Relaxed structures from a DFT study of an O vacancy near the interface of HfO2/SiO2 on Si(001)

They can include metastable forms and reference structures, such as a clean host or a free molecule. Learned potentials proposed many of the starting structures, and made any amorphous part.

A periodic cell (H4Hf33O129Si122), relaxed in HSE06:
288
Lattice="10.8885 0 0 0 10.8885 0 1.0762 -0.3654 37.9438" pbc="T T T"
O 2.863 2.718 0.159
O 8.331 8.107 0.208
Si 4.041 3.842 0.285
Si 9.473 9.26 0.253
Si 1.603 1.722 0.428
Si 2.018 7.054 0.364
Si 4.117 9.39 0.429
Si 7.21 6.97 0.497
Si 7.518 1.796 0.574
Si 9.188 3.573 0.621
Si 0.258 8.15 1.539
Si 2.841 0.052 1.627
Si 8.501 0.016 1.709
Si 5.686 2.783 1.66
Si 3.042 5.464 1.709
Si 5.648 8.196 1.749
Si 8.319 5.387 1.802
Si 0.115 2.764 1.86
Si 4.288 1.381 2.984
Si 9.802 6.799 2.995
Si 1.543 9.532 3.004
Si 7.053 9.576 3.048
Si 1.579 4.163 3.069
Si 4.357 6.801 3.128
Si 9.797 1.293 3.194
Si 6.94 4.107 3.164
Si 5.653 0.034 4.385
Si 2.949 2.749 4.378
Si 8.368 2.711 4.441
Si 0.235 5.498 4.439
Si 2.933 8.194 4.387
Si 8.427 8.174 4.369
Si 5.663 5.474 4.54
Si 0.276 10.843 4.498
Si 1.629 1.383 5.791
Si 7.002 1.371 5.787
Si 4.271 4.089 5.81
Si 9.756 4.1 5.774
Si 7.082 6.846 5.806
Si 1.589 6.853 5.785
Si 9.756 9.505 5.801
Si 4.309 9.551 5.763
Si 8.387 0.009 7.118
Si 0.241 2.744 7.134
Si 5.661 2.741 7.145
Si 2.933 5.485 7.14
Si 5.691 8.206 7.139
Si 2.981 0.032 7.16
Si 8.421 5.463 7.165
Si 0.232 8.17 7.168
Si 4.34 1.393 8.535
Si 9.745 1.376 8.476
Si 1.586 4.131 8.502
Si 7.029 4.096 8.5
Si 4.325 6.824 8.491
Si 9.774 6.82 8.546
Si 1.601 9.543 8.499
Si 7.055 9.562 8.513
Si 11.09 -0.001 9.826
Si 2.983 2.805 9.848
Si 5.729 0.046 9.883
Si 8.382 2.727 9.854
Si 5.679 5.463 9.861
Si 11.129 5.461 9.902
Si 2.99 8.201 9.856
Si 8.399 8.194 9.886
Si 1.586 1.399 11.081
Si 9.711 4.099 11.212
Si 1.631 6.845 11.221
Si 7.021 6.828 11.228
Si 4.391 9.551 11.208
Si 7.066 1.389 11.3
Si 4.353 4.128 11.281
Si 9.744 9.562 11.266
Si 3.007 0.115 12.401
Si 11.09 2.673 12.453
Si 3.011 5.544 12.616
Si 8.359 5.473 12.593
Si 5.723 8.195 12.641
Si 11.159 8.206 12.572
Si 8.379 -0.007 12.7
Si 5.72 2.766 12.675
Si 1.575 4.063 13.709
Si 1.71 9.646 13.75
Si 4.32 1.34 13.929
Si 9.783 6.834 13.903
Si 9.812 1.356 13.967
Si 7.031 4.156 14.084
Si 4.307 6.936 14.075
Si 7.057 9.506 14.142
Si 2.689 2.567 15.08
Si 10.973 5.201 15.056
Si 0.622 0.239 15.175
Si 8.744 2.996 15.242
Si 3.336 8.807 15.201
Si 5.15 10.426 15.221
Si 5.901 5.828 15.402
Si 8.325 7.885 15.432
O 1.625 1.45 15.619
O 9.876 4.116 15.669
O 7.147 6.815 15.75
H 0.879 5.829 16.133
O 3.146 3.4 16.402
H 5.422 -0.038 16.623
O 8.193 2.272 16.606
O 11.285 10.306 16.578
O 2.568 8.694 16.676
O 5.223 5.599 16.867
O 9.044 8.132 16.897
Si 1.383 9.42 17.529
Si 2.727 3.464 17.965
O 6.629 3.791 17.982
O 10.18 5.974 17.991
Si 7.949 2.881 18.092
O 1.208 4.057 18.122
Si 9.902 7.558 18.156
O 11.322 8.323 18.237
Si 5.429 4.839 18.282
O 9.381 3.534 18.495
O 2.826 1.967 18.555
O 3.938 4.291 18.664
Si 10.639 4.567 18.671
O 2.093 10.324 18.67
O 7.494 1.739 19.143
Si 2.208 0.826 19.491
O 5.971 5.704 19.537
O 6.752 10.109 19.529
O 9.089 7.802 19.558
O 0.712 1.347 19.864
Si 7.684 0.456 20.06
O 9.282 0.253 20.2
O 10.784 4.797 20.249
O 3.075 0.615 20.836
Si 10.484 1.027 20.951
O 7.82 4.242 21.002
Si 6.454 5.189 21.059
Si 8.999 7.907 21.156
Hf 5.901 9.442 21.178
O 5.248 4.076 21.471
O 7.114 0.432 21.616
O 3.276 5.821 21.615
O 4.334 8.268 21.732
O 7.448 8.309 21.704
O 10.032 2.353 21.823
Hf 9.65 4.418 21.76
O 1.644 7.896 21.901
O 9.976 8.891 21.885
O 9.14 6.488 21.959
O 11.076 0.219 22.217
O 2.812 3.184 22.189
Si 3.861 4.409 22.178
Si 3.083 7.304 22.214
O 5.026 10.565 22.646
Hf 3.187 1.035 22.78
O 11.215 4.795 23.127
Hf 11.538 9.203 23.058
Hf 7.404 6.57 23.239
O 2.546 9.981 23.313
Hf 6.528 0.858 23.6
O 1.553 1.795 23.679
O 4.898 2.048 23.656
O 3.757 4.679 23.833
Hf 10.424 1.523 23.858
O 8.322 1.979 23.897
O 8.789 4.812 23.9
O 6.4 4.96 23.883
O 3.287 7.317 23.912
O 5.803 7.565 24.031
Hf 1.794 3.824 24.125
Hf 4.359 9.216 24.141
O 11.424 7.791 24.554
Hf 10.333 6.008 24.674
O 8.67 7.394 24.721
O 10.588 10.62 24.679
O 6.257 10.13 24.797
Hf 7.47 3.594 25.008
Hf 4.98 5.914 25
O 3.734 0.327 25.09
O 10.942 3.017 25.209
O 1.297 5.473 25.429
O 6.563 1.64 25.568
Hf 4.493 2.216 25.761
O 2.661 3 25.858
O 5.54 4.002 25.969
Hf 2.071 7.302 25.956
O 3.649 8.759 26.005
O 6.632 6.264 26.343
O 3.664 6.033 26.473
O 8.566 9.749 26.492
O 9.718 5.974 26.566
Hf 6.799 -0.252 26.742
Hf 8.256 7.542 26.714
Hf 10.482 10.43 26.744
O 1.418 0.765 26.833
O 1.219 9.108 26.82
O 7.939 3.734 26.909
Hf 2.973 10.459 26.907
O 9.885 1.448 27.033
Hf 0.88 2.705 27.12
O 4.649 0.883 27.37
O 6.425 8.833 27.534
Hf 6.458 4.894 27.903
O 1.863 6.888 28.022
O 9.923 7.905 27.984
O 7.231 1.092 28.192
O 10.342 3.899 28.177
O 2.194 3.773 28.288
Hf 8.831 2.482 28.377
O 4.857 3.643 28.475
Hf 3.307 5.471 28.469
O 7.979 6.145 28.538
Hf 9.909 5.849 28.718
O 5.153 6.384 28.821
O 2.725 9.692 28.844
O 10.579 10.315 28.832
Hf 11.658 8.496 28.94
Hf 5.553 1.84 29.215
O 0.888 1.853 29.346
O 7.254 3.437 29.407
Hf 5.72 8.327 29.372
O 5.349 10.471 29.662
O 3.681 1.485 29.905
O 11.013 6.93 30.087
Hf 2.321 2.965 30.178
O 9.234 1.851 30.259
O 2.833 5.107 30.35
O 7.33 8.219 30.361
Hf 3.54 10.341 30.515
Hf 10.855 0.468 30.56
O 9.512 4.618 30.752
O 4.364 8.462 30.876
O 0.879 9.344 30.85
O 5.826 2.461 31.25
Hf 7.895 3.223 31.396
O 1.897 0.825 31.606
O 1.041 3.668 31.654
Si 7.684 8.401 31.925
O 3.495 3.392 32.032
Si 10.56 4.474 31.961
O 7.048 4.903 32.094
Hf 11.134 7.85 32.118
O 2.374 7.2 32.248
O 9.145 7.839 32.169
O 9.855 0.073 32.261
O 7.442 9.941 32.327
Hf 2.491 5.177 32.449
Si 4.795 2.585 32.51
O 7.806 1.695 32.633
O 11.219 5.799 32.591
O 6.487 7.576 32.745
O 3.183 9.829 32.689
Si 8.395 0.233 32.926
O 4.2 1.117 32.887
O 4.713 5.943 32.945
Hf 4.036 7.942 32.947
Si 2.701 0.459 32.993
O 9.769 3.579 33.089
Si 6.362 5.93 33.098
O 5.4 3.289 33.848
O 11.162 8.69 33.915
O 1.895 0.763 34.323
O 2.42 5.209 34.41
O 7.172 5.838 34.512
O 8.256 0.059 34.551
Si 9.978 3.426 34.746
O 3.4 7.622 34.804
O 11.499 2.868 35.101
O 9.247 7.448 35.246
O 3.472 2.508 35.344
O 8.787 2.493 35.264
O 9.613 4.895 35.298
Si 5.096 2.77 35.379
Si 2.433 6.458 35.432
Si 10.74 8.124 35.356
O 6.194 1.556 35.516
Si 1.942 1.93 35.46
Si 8.468 6.049 35.482
Si 7.806 1.232 35.565
O 11.816 6.979 35.725
O 5.428 3.775 36.621
O 10.796 9.206 36.598
O 1.866 1.242 36.925
O 2.871 5.909 36.898
O 7.854 5.998 36.984
O 8.145 0.79 37.071
H 10.741 3.63 37.233
H 5.841 9.601 37.165
O 4.112 7.894 37.892

A periodic cell (H4Hf33O129Si122), relaxed in HSE06:
288
Lattice="10.8885 0 0 0 10.8885 0 1.0762 -0.3654 37.9438" pbc="T T T"
O 2.844 2.721 0.154
O 8.305 8.111 0.203
Si 4.029 3.835 0.281
Si 9.461 9.251 0.253
Si 1.59 1.716 0.417
Si 2.003 7.044 0.354
Si 4.093 9.388 0.432
Si 7.198 6.961 0.489
Si 7.505 1.787 0.563
Si 9.168 3.568 0.617
Si 0.237 8.135 1.538
Si 2.817 0.049 1.632
Si 8.479 0.009 1.707
Si 5.666 2.769 1.654
Si 3.021 5.457 1.707
Si 5.625 8.185 1.742
Si 8.297 5.381 1.804
Si 0.093 2.754 1.851
Si 4.259 1.381 2.989
Si 9.773 6.796 3.001
Si 1.511 9.529 3.005
Si 7.022 9.572 3.046
Si 1.548 4.16 3.067
Si 4.325 6.801 3.128
Si 9.766 1.294 3.196
Si 6.909 4.104 3.16
Si 5.618 0.03 4.39
Si 2.914 2.748 4.384
Si 8.331 2.712 4.445
Si 0.201 5.493 4.444
Si 2.897 8.193 4.391
Si 8.391 8.171 4.374
Si 5.628 5.469 4.539
Si 0.239 10.84 4.501
Si 1.586 1.383 5.797
Si 6.958 1.376 5.794
Si 4.231 4.093 5.815
Si 9.712 4.104 5.783
Si 7.038 6.846 5.81
Si 1.547 6.857 5.792
Si 9.713 9.508 5.807
Si 4.265 9.554 5.772
Si 8.342 0.015 7.124
Si 11.081 2.743 7.142
Si 2.89 5.488 7.146
Si 5.643 8.205 7.146
Si 2.932 0.033 7.174
Si 5.61 2.742 7.16
Si 8.372 5.467 7.178
Si 11.073 8.174 7.18
Si 9.693 1.381 8.491
Si 1.537 4.137 8.504
Si 6.975 4.101 8.516
Si 4.269 6.832 8.504
Si 1.545 9.552 8.52
Si 7 9.573 8.514
Si 4.277 1.401 8.556
Si 9.718 6.832 8.561
Si 5.671 0.048 9.891
Si 11.032 0.01 9.855
Si 8.328 2.729 9.872
Si 2.904 2.807 9.874
Si 5.616 5.467 9.875
Si 11.08 5.465 9.904
Si 2.93 8.206 9.877
Si 8.341 8.219 9.897
Si 1.5 1.418 11.137
Si 9.672 4.102 11.217
Si 1.563 6.85 11.241
Si 6.953 6.854 11.222
Si 4.323 9.57 11.226
Si 7.003 1.387 11.314
Si 4.276 4.135 11.295
Si 9.677 9.585 11.301
Si 2.942 0.133 12.434
Si 10.992 2.681 12.536
Si 8.323 5.504 12.547
Si 2.927 5.541 12.644
Si 11.091 8.217 12.593
Si 5.642 2.76 12.671
Si 5.647 8.205 12.652
Si 8.31 0.019 12.752
Si 1.499 4.068 13.779
Si 1.626 9.671 13.772
Si 9.708 6.841 13.916
Si 4.247 1.362 13.976
Si 6.986 4.192 13.985
Si 9.678 1.401 14.095
Si 4.221 6.951 14.082
Si 6.972 9.512 14.162
Si 10.884 5.221 15.104
Si 0.528 0.253 15.212
Si 2.616 2.574 15.164
Si 3.244 8.816 15.229
Si 8.575 3.104 15.341
Si 5.851 5.795 15.311
Si 5.068 10.429 15.252
Si 8.231 7.877 15.441
O 1.556 1.437 15.672
O 9.777 4.158 15.744
O 7.041 6.818 15.764
H 0.79 5.878 16.164
O 3.071 3.381 16.498
O 11.178 10.281 16.587
H 5.353 -0.046 16.656
O 7.8 2.634 16.703
O 5.227 5.298 16.715
O 2.467 8.68 16.699
O 8.95 8.102 16.914
Si 1.291 9.428 17.554
O 10.078 5.933 17.996
Si 2.658 3.537 18.055
O 1.098 4.054 18.148
Si 9.824 7.519 18.154
Si 7.723 2.956 18.303
Si 5.308 5.105 18.315
O 11.224 8.322 18.268
O 9.243 3.496 18.645
O 6.563 4.08 18.601
O 2.024 10.384 18.631
O 2.762 2.077 18.731
O 3.822 4.499 18.701
Si 10.522 4.532 18.708
O 7.305 1.584 19.07
O 5.597 6.535 19.084
Si 2.086 0.853 19.532
O 8.974 7.692 19.566
O 11.432 1.284 19.822
O 6.701 9.845 19.848
Si 7.472 0.38 20.185
O 9.113 0.225 20.285
O 10.727 4.825 20.271
Hf 6.055 7.962 20.417
O 2.865 0.607 20.906
Si 10.355 0.986 20.963
Si 9.132 7.85 21.17
O 5.16 4.101 21.407
O 7.822 4.143 21.401
O 3.156 5.785 21.54
O 4.463 8.083 21.576
O 7.086 0.913 21.654
Si 6.494 5.013 21.665
O 10.172 8.848 21.737
O 7.615 8.205 21.776
O 10.06 2.355 21.853
Hf 9.754 4.396 21.864
O 1.752 7.981 21.855
O 9.286 6.466 22.041
Si 3.753 4.398 22.12
Si 3.13 7.28 22.149
O 10.996 0.213 22.246
O 2.755 3.158 22.18
O 4.945 10.666 22.71
Hf 3.254 1.015 22.794
Hf 0.73 9.24 23.049
O 11.261 4.755 23.205
Hf 7.64 6.8 23.411
O 2.579 9.985 23.4
Hf 6.461 0.872 23.511
O 6.454 5.024 23.463
O 1.586 1.76 23.747
O 4.927 2.161 23.712
O 3.765 4.71 23.758
O 3.412 7.307 23.825
Hf 10.466 1.508 23.879
O 8.418 2.036 23.973
O 8.818 4.955 24.045
O 5.902 7.605 24.031
Hf 4.504 9.259 24.06
Hf 1.867 3.757 24.182
O 11.546 7.775 24.518
O 10.637 10.593 24.695
Hf 10.471 6.009 24.754
O 8.851 7.541 24.787
O 6.325 10.104 24.779
Hf 7.544 3.592 24.929
Hf 5.023 5.92 24.865
O 3.794 0.418 25.158
O 11.011 3.047 25.256
O 1.421 5.484 25.464
O 6.61 1.616 25.597
O 5.649 4.075 25.713
Hf 4.616 2.23 25.903
O 2.746 3.015 25.897
Hf 2.183 7.35 25.903
O 3.721 8.775 25.941
O 6.807 6.197 26.134
O 3.805 6.068 26.41
O 8.632 9.741 26.537
O 9.833 6.009 26.622
Hf 10.542 10.438 26.742
Hf 6.82 10.623 26.7
O 8.011 3.69 26.839
Hf 8.325 7.586 26.79
O 1.262 9.086 26.814
O 1.487 0.76 26.853
Hf 3.045 10.443 26.868
O 9.968 1.454 27.031
Hf 0.952 2.693 27.131
O 4.812 0.667 27.399
O 6.512 8.75 27.521
Hf 6.52 4.839 27.735
O 5.056 3.292 28.013
O 1.959 6.92 27.994
O 9.938 7.906 28.077
O 7.36 1.02 28.195
O 10.402 3.903 28.195
O 2.303 3.764 28.295
Hf 8.886 2.471 28.353
Hf 3.304 5.511 28.413
O 7.987 6.121 28.468
O 5.216 6.261 28.742
Hf 9.931 5.831 28.755
O 2.783 9.668 28.838
O 10.648 10.316 28.837
Hf 0.826 8.499 28.946
Hf 5.671 1.717 29.177
O 0.949 1.857 29.343
Hf 5.776 8.24 29.345
O 7.282 3.428 29.358
O 5.45 10.402 29.694
O 3.763 1.457 29.858
O 11.119 6.891 30.08
O 9.292 1.873 30.247
Hf 2.398 2.934 30.176
O 2.997 5.072 30.321
O 7.367 8.136 30.355
Hf 3.621 10.309 30.487
Hf 10.91 0.471 30.554
O 9.538 4.645 30.741
O 4.402 8.392 30.831
O 0.912 9.335 30.855
O 5.853 2.487 31.21
Hf 7.922 3.223 31.355
O 1.968 0.824 31.581
O 1.086 3.702 31.594
Si 10.597 4.48 31.942
Si 7.728 8.375 31.911
O 3.513 3.352 32.051
O 7.096 4.902 32.077
O 9.192 7.817 32.149
Hf 11.181 7.84 32.118
O 9.896 0.085 32.248
O 2.417 7.188 32.231
O 7.495 9.924 32.277
Hf 2.537 5.167 32.421
Si 4.845 2.575 32.494
O 7.822 1.684 32.584
O 11.257 5.792 32.597
O 3.251 9.814 32.651
O 6.529 7.568 32.751
Si 8.424 0.229 32.893
O 4.277 1.095 32.869
O 4.757 5.927 32.924
Hf 4.085 7.922 32.926
Si 2.772 0.448 32.966
O 9.82 3.561 33.059
Si 6.403 5.915 33.088
O 5.438 3.287 33.835
O 11.188 8.688 33.91
O 1.954 0.743 34.292
O 2.467 5.198 34.381
O 8.264 0.051 34.516
O 7.203 5.815 34.504
Si 10.014 3.407 34.718
O 3.442 7.607 34.78
O 11.533 2.846 35.074
O 8.819 2.474 35.226
O 9.278 7.426 35.236
O 3.501 2.494 35.326
O 9.644 4.874 35.277
Si 10.767 8.11 35.348
Si 1.975 1.908 35.435
Si 5.122 2.766 35.365
Si 2.47 6.446 35.409
Si 7.83 1.222 35.54
O 6.22 1.553 35.5
Si 8.5 6.027 35.473
O 11.852 6.968 35.697
O 5.436 3.762 36.618
O 10.809 9.183 36.597
O 1.88 1.224 36.9
O 2.892 5.898 36.881
O 8.166 0.783 37.048
O 7.878 5.975 36.971
H 10.717 3.621 37.225
H 5.816 9.605 37.17
O 4.083 7.899 37.892

A periodic cell (H4Hf33O129Si122, charge +1, net moment 1 μB), relaxed in HSE06:
288
Lattice="10.8885 0 0 0 10.8885 0 1.0762 -0.3654 37.9438" pbc="T T T"
O 2.863 2.718 0.133
O 8.329 8.104 0.192
Si 4.042 3.839 0.282
Si 9.474 9.255 0.263
Si 1.605 1.723 0.424
Si 2.017 7.051 0.361
Si 4.111 9.386 0.428
Si 7.21 6.97 0.504
Si 7.519 1.799 0.587
Si 9.185 3.576 0.626
Si 0.259 8.147 1.545
Si 2.84 0.052 1.629
Si 8.5 0.015 1.715
Si 5.683 2.784 1.666
Si 3.042 5.463 1.707
Si 8.319 5.39 1.811
Si 5.645 8.198 1.75
Si 0.117 2.766 1.857
Si 4.283 1.385 2.99
Si 9.8 6.802 3.005
Si 1.54 9.536 3.01
Si 1.577 4.167 3.071
Si 4.353 6.804 3.131
Si 7.049 9.579 3.053
Si 9.798 1.298 3.198
Si 6.935 4.112 3.171
Si 5.65 0.04 4.392
Si 8.367 2.717 4.446
Si 2.946 2.755 4.386
Si 0.235 5.503 4.446
Si 2.931 8.199 4.393
Si 8.424 8.18 4.378
Si 0.274 -0.039 4.506
Si 5.659 5.481 4.549
Si 1.625 1.391 5.801
Si 6.999 1.379 5.795
Si 4.266 4.097 5.82
Si 9.753 4.108 5.783
Si 1.586 6.861 5.793
Si 7.078 6.856 5.816
Si 9.752 9.514 5.811
Si 4.306 9.559 5.772
Si 8.384 0.02 7.129
Si 0.238 2.755 7.146
Si 2.979 0.043 7.171
Si 5.659 2.75 7.156
Si 2.93 5.496 7.152
Si 8.419 5.474 7.176
Si 0.23 8.181 7.178
Si 5.688 8.218 7.151
Si 4.337 1.404 8.55
Si 9.739 1.39 8.489
Si 1.581 4.145 8.516
Si 7.024 4.11 8.511
Si 4.321 6.838 8.504
Si 1.598 9.556 8.511
Si 7.05 9.577 8.527
Si 9.771 6.833 8.559
Si 11.088 0.015 9.838
Si 5.725 0.06 9.903
Si 8.377 2.743 9.868
Si 2.98 2.821 9.862
Si 5.675 5.478 9.875
Si 11.125 5.477 9.92
Si 2.988 8.218 9.871
Si 8.396 8.209 9.899
Si 1.582 1.417 11.096
Si 9.702 4.116 11.231
Si 7.014 6.846 11.241
Si 1.632 6.863 11.24
Si 4.385 9.567 11.232
Si 7.059 1.413 11.318
Si 4.347 4.146 11.299
Si 9.741 9.58 11.278
Si 3.003 0.139 12.422
Si 11.086 2.693 12.469
Si 8.348 5.493 12.611
Si 3.011 5.563 12.641
Si 11.158 8.228 12.583
Si 8.377 0.016 12.71
Si 5.712 2.791 12.7
Si 5.719 8.206 12.664
Si 1.566 4.086 13.731
Si 1.703 9.67 13.768
Si 9.781 6.855 13.911
Si 4.312 1.369 13.957
Si 9.807 1.378 13.984
Si 7.013 4.191 14.117
Si 4.306 6.951 14.114
Si 7.052 9.534 14.15
Si 2.674 2.594 15.108
Si 10.959 5.222 15.077
Si 0.616 0.264 15.194
Si 8.734 3.026 15.246
Si 3.334 8.829 15.212
Si 5.146 10.449 15.237
Si 8.331 7.922 15.428
Si 5.904 5.871 15.472
O 1.616 1.473 15.654
O 9.864 4.139 15.703
O 7.161 6.854 15.782
H 0.854 5.846 16.167
O 3.104 3.436 16.444
H 5.42 -0.024 16.644
O 8.164 2.305 16.613
O 11.286 10.33 16.603
O 2.568 8.707 16.692
O 9.068 8.173 16.89
O 5.281 5.701 16.989
Si 1.392 9.444 17.538
Si 2.688 3.5 18.001
O 6.582 3.79 18.047
Si 7.918 2.894 18.093
O 10.163 6.018 18.058
O 1.169 4.086 18.203
Si 9.904 7.611 18.156
O 11.33 8.357 18.27
Si 5.405 4.856 18.355
O 9.32 3.585 18.531
O 2.81 2.017 18.622
O 3.892 4.353 18.691
Si 10.591 4.598 18.716
O 2.119 10.347 18.675
O 7.505 1.749 19.155
Si 2.2 0.836 19.512
O 9.063 7.893 19.543
O 6.723 10.129 19.504
O 5.94 5.573 19.742
O 0.687 1.318 19.877
Si 7.658 0.457 20.058
O 9.249 0.209 20.231
O 10.671 4.785 20.315
O 3.057 0.609 20.867
Si 10.456 0.998 20.954
Si 8.903 7.886 21.128
Hf 5.812 9.463 21.119
O 7.63 4.036 21.236
Si 6.21 4.779 21.153
O 4.951 3.757 21.358
O 3.183 5.796 21.487
O 4.305 8.214 21.502
O 7.062 0.461 21.605
O 7.351 8.312 21.673
O 10.013 2.32 21.838
Hf 9.543 4.391 21.809
O 8.896 6.405 21.826
O 1.629 7.907 21.871
O 9.883 8.742 22.019
Si 3.631 4.35 22.071
Si 3.082 7.299 22.097
O 11.037 0.157 22.215
O 2.543 3.171 22.171
O 6.027 5.723 22.477
O 4.998 10.519 22.657
Hf 3.146 0.992 22.818
Hf 11.519 9.157 23.064
O 11.035 4.747 23.207
Hf 7.48 6.84 23.415
O 2.527 9.957 23.361
Hf 6.492 0.877 23.579
O 4.84 1.996 23.631
O 3.642 4.67 23.704
O 1.519 1.731 23.758
O 3.361 7.315 23.792
Hf 10.413 1.455 23.859
O 8.339 1.969 23.903
O 8.56 4.959 23.957
Hf 1.735 3.777 24.138
O 5.821 7.753 24.166
Hf 4.375 9.244 24.203
O 11.462 7.728 24.562
Hf 5.014 5.894 24.705
O 10.566 10.561 24.692
Hf 10.326 5.992 24.771
O 8.759 7.485 24.845
O 6.271 10.181 24.807
O 3.743 0.367 25.138
Hf 7.613 3.523 25.096
O 10.881 3 25.231
O 5.688 3.981 25.211
O 1.308 5.44 25.449
O 6.591 1.633 25.601
Hf 4.559 2.258 25.819
O 2.685 2.997 25.823
Hf 2.14 7.276 25.912
O 3.645 8.763 26.027
O 3.801 6.027 26.334
O 6.724 6.149 26.361
O 9.707 5.915 26.635
O 8.575 9.727 26.562
O 1.423 0.751 26.833
Hf 8.264 7.554 26.834
O 1.233 9.08 26.832
Hf 10.49 10.407 26.764
Hf 6.784 10.621 26.756
Hf 2.983 10.457 26.923
O 7.935 3.681 26.988
O 9.896 1.43 27.059
Hf 0.888 2.678 27.125
O 4.748 0.751 27.369
O 6.444 8.771 27.539
O 5.059 3.415 27.895
Hf 6.549 4.961 27.967
O 1.942 6.866 27.967
O 9.958 7.868 28.028
O 7.308 1.038 28.216
O 2.277 3.714 28.249
O 10.383 3.877 28.204
Hf 8.872 2.448 28.436
Hf 3.313 5.452 28.354
O 8.019 6.167 28.638
Hf 9.958 5.813 28.788
O 5.162 6.305 28.831
O 10.605 10.29 28.844
Hf 11.705 8.49 28.949
O 2.75 9.696 28.87
Hf 5.62 1.79 29.152
O 0.886 1.841 29.332
O 7.245 3.408 29.431
Hf 5.714 8.311 29.384
O 5.402 10.467 29.674
O 3.722 1.513 29.83
O 11.129 6.882 30.075
Hf 2.327 2.946 30.173
O 9.257 1.849 30.309
O 2.941 5.04 30.266
O 7.321 8.211 30.359
Hf 3.59 10.369 30.525
Hf 10.878 0.444 30.582
O 9.523 4.634 30.739
O 4.369 8.471 30.869
O 11.759 9.331 30.858
O 5.823 2.47 31.216
Hf 7.893 3.205 31.432
O 1.928 0.831 31.575
O 1.052 3.698 31.618
Si 7.7 8.381 31.923
O 3.486 3.361 32.032
Si 10.566 4.482 31.959
O 7.058 4.9 32.09
O 9.165 7.809 32.12
Hf 11.155 7.843 32.144
O 2.397 7.188 32.217
O 9.87 0.071 32.274
O 7.469 9.918 32.327
Hf 2.521 5.172 32.426
Si 4.805 2.569 32.492
O 7.785 1.664 32.635
O 11.229 5.798 32.599
O 6.499 7.564 32.742
O 3.172 9.818 32.672
O 4.223 1.081 32.826
Si 8.405 0.215 32.943
O 4.72 5.937 32.925
Si 2.712 0.453 32.983
Hf 4.043 7.936 32.955
O 9.769 3.569 33.066
Si 6.368 5.92 33.102
O 5.408 3.269 33.829
O 11.158 8.691 33.918
O 1.9 0.769 34.299
O 2.438 5.205 34.374
O 7.167 5.827 34.515
O 8.264 0.042 34.56
Si 9.98 3.418 34.739
O 3.393 7.612 34.786
O 11.506 2.867 35.076
O 8.788 2.48 35.235
O 9.243 7.44 35.23
O 3.479 2.499 35.311
O 9.609 4.889 35.274
Si 5.104 2.761 35.374
Si 2.431 6.442 35.423
Si 10.735 8.114 35.364
O 6.199 1.544 35.499
Si 1.948 1.93 35.452
Si 8.467 6.042 35.487
Si 7.81 1.223 35.572
O 11.808 6.952 35.687
O 5.434 3.768 36.608
O 10.809 9.19 36.599
O 1.871 1.242 36.91
O 2.869 5.904 36.885
O 7.861 5.988 36.985
O 8.15 0.799 37.075
H 10.722 3.626 37.228
H 5.835 9.598 37.163
O 4.107 7.89 37.877
